Relaxed crystal structures

NaMn2F5 (Cmcm), relaxed in r2SCAN+U:
{"group": "Cmcm", "cell": {"a": 4.067, "b": 10.788, "c": 10.804}, "sites": [["Na", "4c", 0, 0.1936, 0.25], ["Mn", "8f", 0, 0.1358, 0.5651], ["F", "4c", 0, 0.7935, 0.25], ["F", "8f", 0, 0.0494, 0.1092], ["F", "8f", 0, 0.3065, 0.0601]]}

NaMnF5 (C2/c), relaxed in r2SCAN:
{"group": "C2/c", "cell": {"a": 8.797, "b": 6.401, "c": 7.302, "beta": 114.8}, "sites": [["Na", "4e", 0, 0.5348, 0.25], ["Mn", "4a", 0, 0, 0], ["F", "4e", 0, 0.9331, 0.25], ["F", "8f", -0.0204, 0.2747, 0.0281], ["F", "8f", 0.2205, 0.0274, 0.1163]]}

CsMnF5 (Pnma), relaxed in r2SCAN+U:
{"group": "Pnma", "cell": {"a": 11.209, "b": 5.45, "c": 7.967}, "sites": [["Cs", "4c", 0.1811, 0.25, 0.6371], ["Mn", "4c", 0.0482, 0.25, 0.1534], ["F", "4a", 0, 0, 0], ["F", "8d", 0.0918, 0.0184, 0.2946], ["F", "4c", 0.899, 0.25, 0.2317], ["F", "4c", 0.19, 0.25, 0.0503]]}

NaMnF3 (Cmcm), relaxed in HSE06:
{"group": "Cmcm", "cell": {"a": 3.15, "b": 10.38, "c": 7.669}, "sites": [["Na", "4c", 0, 0.2552, 0.25], ["Mn", "4a", 0, 0, 0], ["F", "4c", 0, 0.916, 0.25], ["F", "8f", 0, 0.6302, 0.0641]]}
